Relaxed point defects in Cu2MoS4 (I-42m)

Each is one defect in a periodic cell, named by the atoms that it adds and removes. Nearby atoms may have rearranged, and its site needn't be the most stable one. Unless it was free, the lattice is the bulk crystal's, which may come from another functional.

Ag in place of one Mo atom (AgCu16Mo7S32, charge -5), loosely relaxed in r2SCAN+rVV10:
56
Lattice="-10.7349 0 0 0 -10.7349 0 -5.3674 -5.3674 10.0857" pbc="T T T"
Ag -10.767 -10.701 0.703
S -1.272 -6.662 1.249
S -9.467 -4.014 1.234
S -4.066 -4.043 1.25
S -6.718 -1.263 1.235
S -4.071 -9.464 1.255
S -9.093 -9.059 1.276
S -6.686 -6.663 1.251
S -1.67 -1.645 1.269
S -12.025 -9.443 3.74
S -3.95 -6.788 3.722
S -6.737 -4 3.682
S -3.894 -12.209 3.785
S -9.405 -12.08 3.753
S -6.741 -9.337 3.836
S -9.26 -6.839 3.79
S -12.142 -4.003 3.83
Mo -8.053 -2.688 4.937
Mo -13.358 -8.113 4.962
Cu -7.982 -5.377 5.045
Cu -5.36 -2.75 5.038
Cu -10.726 -13.434 5.085
Cu -13.362 -10.786 5.071
Cu -8.056 -10.753 5.084
Cu -10.685 -8.105 5.073
Cu -5.313 -8.035 5.089
Cu -2.711 -5.423 5.091
Mo -7.989 -8.052 5.168
Mo -13.421 -2.748 5.164
S -6.785 -12.227 6.332
S -3.887 -9.323 6.348
S -12.152 -6.847 6.348
S -9.245 -3.955 6.337
S -12.099 -12.163 6.412
S -9.313 -9.372 6.415
S -6.667 -6.71 6.388
S -4.031 -4.064 6.388
S -14.699 -6.758 8.734
S -12.039 -14.812 8.778
S -6.807 -14.666 8.753
S -14.837 -11.995 8.764
S -9.438 -12.025 8.803
S -12.032 -9.433 8.783
S -6.646 -9.424 8.773
S -9.475 -6.627 8.761
Cu -13.539 -16.072 10.037
Cu -5.376 -13.477 10.024
Cu -5.382 -7.925 10.031
Cu -7.997 -5.359 10.027
Cu -10.74 -13.418 10.066
Cu -13.43 -10.71 10.058
Mo -10.74 -10.725 10.078
Cu -8.045 -10.719 10.06
Mo -5.37 -10.712 10.062
Cu -10.756 -8.034 10.058
Mo -10.756 -5.36 10.063

Ag in place of one Mo atom (AgCu16Mo7S32, charge -3), relaxed in r2SCAN+rVV10:
56
Lattice="-10.7349 0 0 0 -10.7349 0 -5.3674 -5.3674 10.0857" pbc="T T T"
Cu -2.507 -10.629 0
Cu -0.114 -8.233 0.002
Mo -5.312 -10.761 0.099
Cu -5.348 -8.084 0.067
Mo -10.706 -5.419 0.102
Cu -8.027 -5.413 0.088
Mo -5.337 -5.394 0.076
Cu -2.646 -5.388 0.065
Cu -5.31 -2.704 0.084
Cu -10.56 -2.621 0.069
Cu -8.106 -0.175 0.08
S -9.924 -10.029 1.242
S -0.705 -0.811 1.239
S -3.989 -9.451 1.324
S -1.28 -6.741 1.33
S -6.627 -6.692 1.363
S -9.426 -4.139 1.399
S -4.035 -4.106 1.36
S -6.581 -1.309 1.404
S -12.122 -9.35 3.72
S -4.034 -6.71 3.678
S -12.167 -3.902 3.74
S -9.42 -12.051 3.762
S -4.014 -12.062 3.767
S -6.824 -9.303 3.752
S -9.397 -6.722 3.765
S -6.831 -3.91 3.75
Mo -2.713 -8.022 4.916
Cu -5.425 -13.361 5.037
Mo -2.731 -13.37 5.036
Mo -8.123 -13.35 5.047
Mo -8.098 -8.007 5.043
Cu -5.406 -7.997 5.01
Cu -8.109 -5.315 5.047
Cu -2.739 -5.328 4.988
Cu -10.8 -13.351 5.059
Cu -8.119 -10.674 5.058
Cu -2.702 -10.691 5.067
Cu -10.776 -8.032 5.057
S -6.829 -12.071 6.339
S -3.961 -9.222 6.317
S -12.242 -6.764 6.303
S -6.789 -6.709 6.309
S -4.033 -3.955 6.292
S -9.403 -3.906 6.34
S -12.195 -12.101 6.38
S -9.375 -9.279 6.375
Ag -5.153 -5.475 8.284
S -6.897 -14.577 8.581
S -14.291 -7.169 8.78
S -14.805 -12.143 8.948
S -9.428 -12.04 8.862
S -11.994 -9.47 8.888
S -9.326 -6.658 8.938
S -12.078 -14.876 8.957
S -6.588 -9.389 8.956

Ag in place of one Mo atom (AgCu16Mo7S32, charge -1, atomic moments summing to 1.5 μB), relaxed in r2SCAN+rVV10:
56
Lattice="-10.7349 0 0 0 -10.7349 0 -5.3674 -5.3674 10.0857" pbc="T T T"
Cu -2.587 -10.582 0.046
Cu -0.152 -8.151 0.037
Mo -5.351 -10.751 0.127
Cu -5.381 -8.071 0.092
Mo -10.725 -5.387 0.125
Cu -8.042 -5.404 0.084
Mo -5.359 -5.384 0.092
Cu -2.671 -5.364 0.104
Cu -5.332 -2.701 0.091
Cu -10.579 -2.619 0.095
Cu -8.112 -0.16 0.103
S -9.99 -10.005 1.086
S -0.735 -0.749 1.094
S -4.063 -9.435 1.381
S -6.65 -6.672 1.381
S -1.298 -6.682 1.382
S -9.411 -4.109 1.396
S -4.074 -4.098 1.39
S -6.624 -1.33 1.403
S -3.976 -12.082 3.75
S -6.799 -9.337 3.743
S -12.131 -3.93 3.734
S -9.346 -12.123 3.764
S -12.15 -9.321 3.758
S -9.382 -6.759 3.753
S -3.998 -6.736 3.763
S -6.777 -3.957 3.791
Cu -5.371 -13.37 5.044
Mo -2.678 -13.376 5.022
Mo -8.09 -8.056 5.029
Cu -5.393 -8.056 5.035
Mo -2.703 -8.03 5.037
Cu -8.095 -5.364 5.046
Cu -2.674 -5.338 5.026
Cu -10.746 -13.4 5.051
Mo -8.066 -13.403 5.074
Cu -13.426 -10.707 5.062
Cu -8.071 -10.725 5.052
Cu -10.759 -8.047 5.06
S -12.136 -12.108 6.346
S -6.776 -12.1 6.347
S -9.361 -9.334 6.35
S -3.979 -9.305 6.347
S -12.158 -6.751 6.339
S -6.799 -6.771 6.316
S -9.369 -3.959 6.346
S -3.961 -3.935 6.308
Ag -5.294 -5.4 8.076
S -6.953 -14.523 8.705
S -14.443 -7.023 8.8
S -9.439 -12.034 8.897
S -12.005 -9.467 8.883
S -12.089 -14.861 8.964
S -14.836 -12.104 8.951
S -6.623 -9.382 8.973
S -9.363 -6.641 8.962

Ag in place of one Mo atom (AgCu16Mo7S32, charge +1, atomic moments summing to 3.1 μB), relaxed in r2SCAN+rVV10:
56
Lattice="-10.7349 0 0 0 -10.7349 0 -5.3674 -5.3674 10.0857" pbc="T T T"
Mo -5.37 -10.721 0.093
Cu -2.619 -10.614 0.062
Cu -0.099 -8.097 0.059
Cu -5.391 -8.038 0.088
Cu -8.052 -5.361 0.073
Mo -5.368 -5.357 0.08
Mo -10.736 -5.349 0.091
Cu -2.683 -5.333 0.094
Cu -5.358 -2.672 0.077
Cu -10.655 -2.591 0.065
Cu -8.126 -0.063 0.071
S -10.005 -9.972 1.045
S -0.742 -0.71 1.036
S -4.087 -9.418 1.369
S -6.66 -6.633 1.376
S -1.298 -6.636 1.369
S -9.432 -4.058 1.357
S -4.093 -4.068 1.379
S -6.661 -1.29 1.359
S -3.97 -12.117 3.746
S -6.805 -9.41 3.737
S -9.391 -6.814 3.739
S -12.11 -3.975 3.745
S -9.32 -12.189 3.782
S -12.155 -9.347 3.793
S -4 -6.777 3.779
S -6.767 -4.019 3.803
Cu -5.363 -13.409 5.035
Mo -8.103 -8.121 5.008
Cu -5.4 -8.123 5.017
Cu -13.403 -5.374 5.03
Cu -8.113 -5.422 5.036
Mo -13.397 -2.673 5.013
Cu -8.061 -10.784 5.075
Cu -2.7 -10.743 5.072
Cu -10.767 -8.067 5.079
Mo -2.715 -8.061 5.072
Cu -10.731 -2.711 5.07
Mo -8.049 -2.734 5.091
S -12.129 -12.14 6.341
S -9.37 -9.385 6.338
S -6.819 -6.842 6.298
S -3.941 -3.952 6.308
S -6.756 -12.167 6.369
S -4.004 -9.357 6.358
S -12.161 -6.77 6.365
S -9.359 -4.024 6.363
Ag -5.385 -5.417 7.85
S -6.904 -14.546 8.797
S -14.523 -6.925 8.829
S -12.084 -14.817 8.924
S -14.838 -12.064 8.923
S -9.443 -12.012 8.889
S -12.01 -9.445 8.858
S -6.646 -9.368 8.93
S -9.384 -6.62 8.933

Ag in place of one Mo atom (AgCu16Mo7S32, charge +3), loosely relaxed in r2SCAN+rVV10:
56
Lattice="-10.7349 0 0 0 -10.7349 0 -5.3674 -5.3674 10.0857" pbc="T T T"
Cu -0.166 -8.095 0.041
Cu -8.146 -0.104 0.015
Mo -5.407 -10.74 0.085
Cu -5.435 -8.062 0.052
Mo -10.77 -5.362 0.069
Cu -8.09 -5.417 0.078
Mo -5.405 -5.376 0.069
Cu -2.719 -5.349 0.054
Cu -5.407 -2.698 0.07
S -0.712 -0.686 0.66
S -10.035 -9.981 0.971
S -4.134 -9.412 1.349
S -1.347 -6.656 1.334
S -9.451 -4.079 1.335
S -4.113 -4.078 1.344
S -6.729 -1.306 1.329
S -6.686 -6.667 1.364
S -6.833 -9.387 3.723
S -3.919 -6.771 3.743
S -3.888 -12.136 3.781
S -9.449 -6.765 3.84
S -6.744 -3.955 3.769
S -9.329 -12.139 3.887
S -12.065 -9.369 3.896
S -12.029 -3.994 3.882
Cu -5.369 -8.122 4.923
Cu -5.309 -13.411 5.038
Mo -8.075 -8.071 5.026
Cu -8.08 -5.366 5.013
Mo -13.358 -13.426 5.097
Mo -7.989 -13.425 5.105
Cu -13.385 -10.749 5.128
Mo -2.702 -8.065 5.077
Cu -13.392 -5.39 5.104
Cu -10.676 -13.426 5.229
Cu -8.023 -10.741 5.153
Cu -10.749 -8.058 5.235
S -6.697 -6.758 6.175
S -4.036 -9.348 6.324
S -12.104 -12.121 6.417
S -6.674 -12.144 6.378
S -9.286 -9.33 6.418
S -9.229 -4.001 6.441
S -3.952 -3.969 6.352
S -12.229 -6.788 6.477
Ag -5.623 -5.574 8.077
S -6.999 -14.454 8.7
S -14.468 -6.93 8.658
S -12.094 -14.853 8.881
S -14.878 -12.082 8.906
S -9.49 -12.025 8.864
S -12.061 -9.476 8.854
S -6.66 -9.381 8.891
S -9.42 -6.65 8.938
Cu -15.91 -8.011 10.029
Cu -8.06 -15.914 10.062

Ag in place of one Mo atom (AgCu16Mo7S32, charge -4, atomic moments summing to 0.8 μB), relaxed in r2SCAN+rVV10:
56
Lattice="-10.7349 0 0 0 -10.7349 0 -5.3674 -5.3674 10.0857" pbc="T T T"
Mo -5.37 -10.732 0.003
Cu -2.663 -10.72 0.011
Cu -5.373 -8.055 0.002
Cu -0.018 -8.071 0.022
Cu -8.061 -5.367 0.002
Mo -5.372 -5.366 0.018
Cu -2.684 -5.365 0
Mo -0.005 -5.364 0.005
Cu -5.371 -2.677 0
Cu -8.085 -0.001 0.002
S -4.085 -9.453 1.3
S -9.21 -9.214 1.275
S -6.681 -6.677 1.279
S -1.285 -6.646 1.304
S -9.462 -4.073 1.293
S -4.06 -4.056 1.277
S -1.524 -1.528 1.271
S -6.661 -1.275 1.293
S -9.395 -12.078 3.722
S -12.098 -9.371 3.713
S -3.964 -6.765 3.74
S -6.756 -3.972 3.713
S -3.938 -12.182 3.754
S -6.766 -9.312 3.781
S -9.291 -6.796 3.755
S -12.161 -3.971 3.782
Cu -10.745 -13.404 5.035
Cu -13.395 -10.754 5.019
Cu -8.071 -10.726 5.035
Mo -13.395 -8.074 5.003
Cu -10.716 -8.077 5.022
Cu -8.022 -5.357 5.036
Mo -8.073 -2.66 4.965
Cu -5.375 -2.71 5.045
Mo -13.432 -13.447 5.11
Mo -8.023 -8.038 5.107
Cu -5.347 -8.031 5.069
Cu -2.703 -5.387 5.078
S -6.796 -12.159 6.315
S -3.937 -9.342 6.323
S -12.126 -6.8 6.326
S -9.308 -3.941 6.313
S -12.123 -12.126 6.358
S -9.343 -9.346 6.361
S -6.72 -6.717 6.367
S -4.017 -4.014 6.375
S -12.026 -14.819 8.798
S -6.931 -14.535 8.798
S -14.836 -12.017 8.8
S -9.446 -12.028 8.818
S -12.031 -9.442 8.813
S -6.653 -9.443 8.8
S -14.585 -6.88 8.809
S -9.455 -6.637 8.796
Ag -5.383 -5.352 10.008
Cu -5.365 -8.015 10.082

Ag in place of one Mo atom (AgCu16Mo7S32, charge -2, atomic moments summing to 0.8 μB), relaxed in r2SCAN+rVV10:
56
Lattice="-10.7349 0 0 0 -10.7349 0 -5.3674 -5.3674 10.0857" pbc="T T T"
Cu -2.549 -10.576 0.011
Mo -5.321 -10.759 0.124
Cu -5.358 -8.081 0.071
Mo -10.706 -5.402 0.128
Cu -8.025 -5.414 0.084
Mo -5.339 -5.392 0.083
Cu -2.65 -5.372 0.081
Cu -5.309 -2.704 0.086
Cu -10.537 -2.626 0.114
Cu -8.094 -0.194 0.102
S -9.975 -10.027 1.127
S -0.702 -0.756 1.148
S -4.017 -9.433 1.353
S -6.631 -6.69 1.367
S -1.293 -6.708 1.359
S -9.396 -4.136 1.414
S -4.046 -4.103 1.374
S -6.588 -1.331 1.413
S -12.134 -9.329 3.731
S -4.024 -6.712 3.723
S -12.148 -3.913 3.747
S -9.391 -12.073 3.759
S -3.992 -12.067 3.762
S -6.817 -9.309 3.751
S -9.392 -6.731 3.773
S -6.801 -3.929 3.771
Cu -5.398 -13.359 5.043
Mo -2.704 -13.368 5.037
Mo -8.096 -8.023 5.048
Cu -5.403 -8.018 5.029
Mo -2.711 -8.022 4.968
Cu -2.711 -5.33 5.016
Cu -10.772 -13.364 5.056
Mo -8.097 -13.366 5.051
Cu -13.425 -10.694 5.065
Cu -8.101 -10.69 5.055
Cu -10.771 -8.038 5.064
Cu -8.096 -5.33 5.056
S -6.81 -12.079 6.338
S -3.966 -9.253 6.333
S -12.215 -6.764 6.33
S -6.794 -6.732 6.323
S -9.383 -3.917 6.341
S -4.001 -3.938 6.302
S -12.164 -12.098 6.371
S -9.37 -9.302 6.372
Ag -5.183 -5.419 8.192
S -6.935 -14.543 8.606
S -14.35 -7.12 8.791
S -14.825 -12.119 8.947
S -9.426 -12.035 8.875
S -11.988 -9.472 8.883
S -12.081 -14.885 8.967
S -6.585 -9.373 8.983
S -9.333 -6.643 8.954
Cu -5.537 -13.538 10.078

Ag in place of one Mo atom (AgCu16Mo7S32, atomic moments summing to 2.3 μB), relaxed in r2SCAN+rVV10:
56
Lattice="-10.7349 0 0 0 -10.7349 0 -5.3674 -5.3674 10.0857" pbc="T T T"
Mo -5.362 -10.747 0.122
Cu -2.615 -10.598 0.087
Cu -5.392 -8.066 0.085
Cu -0.141 -8.124 0.083
Mo -10.73 -5.38 0.122
Cu -8.046 -5.405 0.083
Mo -5.362 -5.381 0.089
Cu -2.677 -5.351 0.096
Cu -5.336 -2.699 0.089
Cu -10.587 -2.634 0.087
Cu -8.104 -0.152 0.091
S -10.004 -10.021 1.047
S -0.723 -0.741 1.056
S -4.091 -9.429 1.393
S -6.65 -6.666 1.383
S -1.309 -6.653 1.396
S -9.415 -4.108 1.393
S -4.081 -4.096 1.39
S -6.632 -1.327 1.396
S -3.965 -12.082 3.747
S -12.116 -3.933 3.737
S -9.332 -12.138 3.779
S -6.796 -9.352 3.751
S -12.151 -9.317 3.765
S -9.378 -6.766 3.753
S -3.998 -6.736 3.768
S -6.764 -3.966 3.793
Mo -13.398 -13.373 5.017
Cu -5.361 -13.369 5.038
Mo -8.091 -8.068 5.029
Cu -5.392 -8.063 5.037
Mo -2.703 -8.027 5.046
Cu -8.089 -5.371 5.044
Cu -13.4 -5.338 5.023
Cu -10.734 -13.408 5.063
Mo -8.051 -13.416 5.082
Cu -13.424 -10.705 5.066
Cu -8.066 -10.736 5.068
Cu -10.759 -8.047 5.065
S -12.127 -12.105 6.343
S -9.364 -9.341 6.35
S -6.804 -6.785 6.317
S -12.154 -6.745 6.344
S -3.945 -3.926 6.304
S -6.761 -12.113 6.357
S -3.981 -9.308 6.353
S -9.354 -3.972 6.356
Ag -5.311 -5.374 7.998
S -6.933 -14.543 8.772
S -14.489 -6.983 8.789
S -12.091 -14.864 8.943
S -9.442 -12.031 8.894
S -12.009 -9.465 8.879
S -14.848 -12.107 8.951
S -6.616 -9.385 8.951
S -9.366 -6.63 8.958

Ag in place of one Mo atom (AgCu16Mo7S32, charge +2, atomic moments summing to 0.8 μB), loosely relaxed in r2SCAN+rVV10:
56
Lattice="-10.7349 0 0 0 -10.7349 0 -5.3674 -5.3674 10.0857" pbc="T T T"
Cu -0.076 -8.038 0.045
Cu -8.05 -0.077 0.005
Mo -5.327 -10.702 0.079
Cu -5.373 -8.019 0.054
Mo -10.708 -5.312 0.09
Cu -8.022 -5.35 0.072
Mo -5.345 -5.339 0.085
Cu -2.658 -5.312 0.079
Cu -5.314 -2.653 0.077
S -0.616 -0.606 0.556
S -9.93 -9.925 0.97
S -4.065 -9.367 1.346
S -6.636 -1.27 1.335
S -6.642 -6.633 1.363
S -1.276 -6.615 1.352
S -4.062 -4.054 1.381
S -9.384 -4.027 1.353
S -9.36 -12.193 3.833
S -4.013 -12.153 3.804
S -6.859 -9.456 3.795
S -12.157 -9.376 3.822
S -9.451 -6.856 3.801
S -4.03 -6.789 3.788
S -12.158 -4.016 3.806
S -6.788 -4.035 3.816
Cu -5.44 -8.145 5.011
Cu -8.137 -5.452 5.03
Cu -2.71 -10.771 5.093
Mo -8.138 -8.146 5.064
Mo -2.761 -8.094 5.066
Cu -2.726 -5.41 5.107
Mo -8.088 -2.772 5.103
Cu -10.769 -2.738 5.111
Cu -5.401 -2.715 5.102
Mo -2.701 -2.705 5.07
Cu -8.109 -10.816 5.17
Cu -10.811 -8.109 5.167
S -4.046 -9.384 6.345
S -6.819 -6.841 6.298
S -12.158 -12.161 6.38
S -6.799 -12.244 6.445
S -9.405 -9.411 6.4
S -12.258 -6.816 6.441
S -9.389 -4.066 6.365
S -3.985 -3.978 6.379
Ag -5.525 -5.503 8.036
S -6.91 -14.369 8.705
S -14.392 -6.906 8.665
S -12.018 -14.816 8.875
S -14.812 -12.009 8.91
S -9.427 -11.977 8.873
S -11.981 -9.423 8.865
S -6.607 -9.341 8.912
S -9.331 -6.605 8.932
Cu -7.98 -15.839 10.047
Cu -15.842 -7.971 10.037

Ag in place of one Mo atom (AgCu16Mo7S32, charge +2, atomic moments summing to 0.8 μB), loosely relaxed in HSE06:
56
Lattice="-10.7349 0 0 0 -10.7349 0 -5.3674 -5.3674 10.0857" pbc="T T T"
Cu -2.605 -10.541 0.012
Cu -8.064 -10.731 0.084
Mo -5.33 -10.711 0.081
Cu -10.777 -8.07 0.084
Cu -5.346 -8.027 0.093
Cu -8.028 -5.368 0.076
Mo -10.713 -5.335 0.073
Mo -5.347 -5.347 0.085
Cu -2.662 -5.307 0.068
Cu -5.329 -2.664 0.063
S -0.615 -0.675 0.664
S -9.975 -9.968 1.016
S -9.426 -4.076 1.35
S -6.612 -1.254 1.343
S -4.077 -9.44 1.38
S -6.608 -6.612 1.384
S -1.262 -6.596 1.351
S -4.087 -4.077 1.376
S -6.893 -9.401 3.742
S -9.349 -12.222 3.795
S -3.956 -12.182 3.752
S -12.183 -9.33 3.825
S -9.425 -6.85 3.784
S -3.995 -6.819 3.776
S -12.171 -4 3.796
S -6.815 -3.996 3.774
Mo -8.136 -8.124 5.042
Cu -5.442 -8.139 4.99
Cu -8.116 -5.429 5.024
Cu -5.393 -2.694 5.043
Cu -8.107 -10.802 5.104
Cu -2.717 -10.772 5.075
Mo -2.765 -8.088 5.084
Cu -2.733 -5.407 5.097
Cu -10.759 -2.743 5.1
Mo -8.077 -2.75 5.077
Mo -2.699 -2.71 5.054
Cu -10.813 -8.074 5.164
S -4.039 -9.369 6.342
S -6.833 -6.854 6.291
S -12.181 -12.186 6.363
S -6.812 -12.223 6.385
S -9.371 -9.372 6.376
S -9.332 -4.019 6.375
S -3.987 -3.946 6.357
S -12.289 -6.825 6.46
Ag -5.524 -5.486 8.06
S -6.927 -14.364 8.796
S -14.37 -6.87 8.756
S -11.992 -14.808 8.903
S -14.828 -12.023 8.908
S -9.451 -11.968 8.874
S -11.974 -9.463 8.859
S -6.588 -9.389 8.889
S -9.379 -6.592 8.912
Cu -15.861 -7.985 10.04

Ag in place of one Mo atom (AgCu16Mo7S32, charge +1, atomic moments summing to 3 μB), loosely relaxed in HSE06:
56
Lattice="-10.7349 0 0 0 -10.7349 0 -5.3674 -5.3674 10.0857" pbc="T T T"
Mo -5.373 -10.725 0.097
Cu -2.63 -10.629 0.076
Cu -0.089 -8.091 0.074
Cu -5.387 -8.042 0.085
Cu -8.052 -5.361 0.069
Mo -5.368 -5.357 0.072
Mo -10.739 -5.348 0.096
Cu -2.685 -5.339 0.09
Cu -5.362 -2.675 0.074
Cu -10.663 -2.602 0.078
Cu -8.119 -0.058 0.081
S -10.022 -9.992 1.039
S -0.728 -0.697 1.033
S -4.126 -9.45 1.386
S -6.633 -6.611 1.373
S -1.273 -6.602 1.384
S -9.457 -4.098 1.373
S -4.117 -4.096 1.38
S -6.628 -1.268 1.374
S -3.935 -12.139 3.735
S -6.836 -9.385 3.735
S -9.37 -6.839 3.734
S -12.131 -3.939 3.737
S -9.292 -12.221 3.77
S -12.191 -9.315 3.779
S -3.976 -6.796 3.771
S -6.783 -3.991 3.794
Cu -5.357 -13.402 5.032
Mo -8.102 -8.116 5.01
Cu -5.403 -8.117 5.014
Cu -13.397 -5.371 5.023
Cu -8.109 -5.42 5.03
Mo -13.395 -2.67 5.012
Cu -8.062 -10.791 5.071
Cu -2.704 -10.734 5.072
Cu -10.774 -8.066 5.074
Mo -2.719 -8.054 5.069
Cu -10.722 -2.714 5.071
Mo -8.042 -2.736 5.082
S -12.148 -12.159 6.329
S -9.348 -9.361 6.327
S -6.843 -6.861 6.305
S -3.913 -3.928 6.308
S -6.785 -12.198 6.374
S -3.98 -9.322 6.363
S -12.189 -6.794 6.369
S -9.318 -3.995 6.37
Ag -5.379 -5.415 7.861
S -6.893 -14.562 8.836
S -11.991 -9.468 8.85
S -12.05 -14.844 8.913
S -14.868 -12.026 8.913
S -9.471 -11.989 8.879
S -6.624 -9.404 8.917
S -14.532 -6.922 8.857
S -9.426 -6.596 8.92

Ag in place of one Mo atom (AgCu16Mo7S32, atomic moments summing to 2.2 μB), relaxed in HSE06:
56
Lattice="-10.7349 0 0 0 -10.7349 0 -5.3674 -5.3674 10.0857" pbc="T T T"
Mo -5.362 -10.747 0.127
Cu -2.624 -10.604 0.096
Cu -5.39 -8.066 0.083
Cu -0.139 -8.116 0.093
Mo -10.731 -5.375 0.127
Cu -8.048 -5.397 0.08
Mo -5.363 -5.379 0.08
Cu -2.676 -5.35 0.089
Cu -5.342 -2.694 0.085
Cu -10.594 -2.641 0.095
Cu -8.099 -0.148 0.098
S -10.021 -10.036 1.058
S -0.706 -0.722 1.063
S -4.127 -9.456 1.409
S -6.626 -6.638 1.378
S -1.283 -6.615 1.409
S -9.441 -4.14 1.411
S -4.107 -4.119 1.385
S -6.6 -1.298 1.412
S -3.935 -12.105 3.738
S -6.825 -9.333 3.745
S -9.355 -6.799 3.742
S -12.133 -3.903 3.735
S -9.298 -12.168 3.772
S -12.18 -9.286 3.759
S -3.975 -6.76 3.764
S -6.783 -3.95 3.79
Mo -13.397 -13.373 5.015
Cu -5.358 -13.367 5.034
Mo -8.091 -8.07 5.024
Cu -5.393 -8.067 5.032
Mo -2.705 -8.024 5.049
Cu -8.094 -5.376 5.04
Cu -13.396 -5.338 5.019
Cu -10.723 -13.409 5.065
Mo -8.044 -13.424 5.077
Cu -13.426 -10.701 5.064
Cu -8.061 -10.744 5.071
Cu -10.764 -8.041 5.064
S -12.148 -12.128 6.334
S -9.342 -9.319 6.339
S -6.831 -6.815 6.316
S -3.918 -3.902 6.302
S -6.788 -12.15 6.365
S -3.955 -9.281 6.358
S -12.183 -6.77 6.354
S -9.319 -3.946 6.364
Ag -5.317 -5.375 8.001
S -6.918 -14.562 8.787
S -14.51 -6.966 8.798
S -12.056 -14.893 8.936
S -14.879 -12.07 8.944
S -9.465 -12.01 8.886
S -11.99 -9.483 8.871
S -6.588 -9.418 8.936
S -9.403 -6.601 8.945

Ag in place of one Mo atom (AgCu16Mo7S32, charge -1, atomic moments summing to 1.5 μB), loosely relaxed in HSE06:
56
Lattice="-10.7349 0 0 0 -10.7349 0 -5.3674 -5.3674 10.0857" pbc="T T T"
Cu -2.609 -10.596 0.046
Mo -5.363 -10.747 0.125
Cu -0.137 -8.156 0.102
Cu -5.383 -8.064 0.09
Mo -10.726 -5.371 0.128
Cu -8.043 -5.389 0.085
Mo -5.357 -5.377 0.076
Cu -2.671 -5.347 0.07
Cu -5.344 -2.692 0.068
Cu -10.579 -2.624 0.106
Cu -8.137 -0.156 0.139
S -10.073 -10.062 1.075
S -0.778 -0.773 1.205
S -4.104 -9.464 1.389
S -6.62 -6.631 1.382
S -1.287 -6.618 1.403
S -9.438 -4.133 1.411
S -4.095 -4.106 1.367
S -6.596 -1.308 1.418
S -9.297 -12.177 3.744
S -3.94 -12.112 3.74
S -12.193 -9.29 3.726
S -6.814 -9.322 3.731
S -9.347 -6.788 3.732
S -12.137 -3.904 3.736
S -3.987 -6.744 3.756
S -6.773 -3.96 3.796
Mo -13.397 -13.372 5.024
Cu -5.353 -13.375 5.046
Cu -8.064 -10.74 5.032
Mo -8.09 -8.069 5.017
Cu -5.394 -8.057 5.035
Cu -10.764 -8.046 5.032
Mo -2.703 -8.017 5.021
Cu -2.673 -5.329 5.024
Cu -10.722 -13.399 5.056
Mo -8.04 -13.417 5.068
Cu -2.697 -10.696 5.057
Cu -8.094 -5.374 5.053
S -12.141 -12.114 6.333
S -6.789 -12.126 6.34
S -9.351 -9.33 6.318
S -12.177 -6.776 6.326
S -6.837 -6.82 6.329
S -3.914 -3.899 6.329
S -3.943 -9.262 6.358
S -9.32 -3.933 6.364
Ag -5.326 -5.431 8.118
S -6.917 -14.501 8.732
S -14.426 -7.013 8.791
S -9.461 -12.012 8.881
S -11.988 -9.487 8.866
S -9.413 -6.602 8.933
S -12.085 -14.878 8.97
S -14.86 -12.08 8.964
S -6.58 -9.4 8.95

Ag in place of one Mo atom (AgCu16Mo7S32, charge -2, atomic moments summing to 0.7 μB), loosely relaxed in HSE06:
56
Lattice="-10.7349 0 0 0 -10.7349 0 -5.3674 -5.3674 10.0857" pbc="T T T"
Cu -2.552 -10.562 0.006
Mo -5.319 -10.759 0.129
Cu -5.36 -8.079 0.069
Mo -10.708 -5.403 0.131
Cu -8.027 -5.417 0.076
Mo -5.338 -5.391 0.077
Cu -2.652 -5.366 0.078
Cu -5.308 -2.704 0.081
Cu -10.533 -2.635 0.12
Cu -8.089 -0.202 0.112
S -9.992 -10.047 1.147
S -0.684 -0.741 1.166
S -4.049 -9.454 1.363
S -6.605 -6.659 1.368
S -1.273 -6.675 1.368
S -9.417 -4.175 1.424
S -4.075 -4.128 1.378
S -6.551 -1.309 1.425
S -12.166 -9.297 3.731
S -6.84 -9.284 3.748
S -3.992 -6.741 3.72
S -12.172 -3.889 3.739
S -9.352 -12.111 3.754
S -3.965 -12.094 3.752
S -9.368 -6.757 3.763
S -6.822 -3.909 3.77
Cu -5.397 -13.356 5.043
Mo -2.706 -13.372 5.03
Mo -8.093 -8.021 5.041
Cu -5.401 -8.018 5.03
Mo -2.711 -8.017 4.986
Cu -2.708 -5.329 5.018
Cu -10.765 -13.371 5.051
Mo -8.088 -13.375 5.055
Cu -8.094 -10.697 5.051
Cu -2.698 -10.691 5.062
Cu -10.774 -8.028 5.064
Cu -8.1 -5.332 5.056
S -6.837 -12.11 6.346
S -3.941 -9.228 6.343
S -12.239 -6.785 6.344
S -6.825 -6.762 6.326
S -9.352 -3.887 6.349
S -3.971 -3.908 6.306
S -12.188 -12.126 6.356
S -9.343 -9.278 6.357
Ag -5.196 -5.414 8.199
S -6.936 -14.538 8.586
S -14.364 -7.107 8.784
S -14.86 -12.086 8.938
S -9.446 -12.014 8.874
S -11.968 -9.494 8.88
S -9.365 -6.613 8.948
S -12.048 -14.914 8.963
S -6.557 -9.407 8.97
Cu -5.549 -13.534 10.077
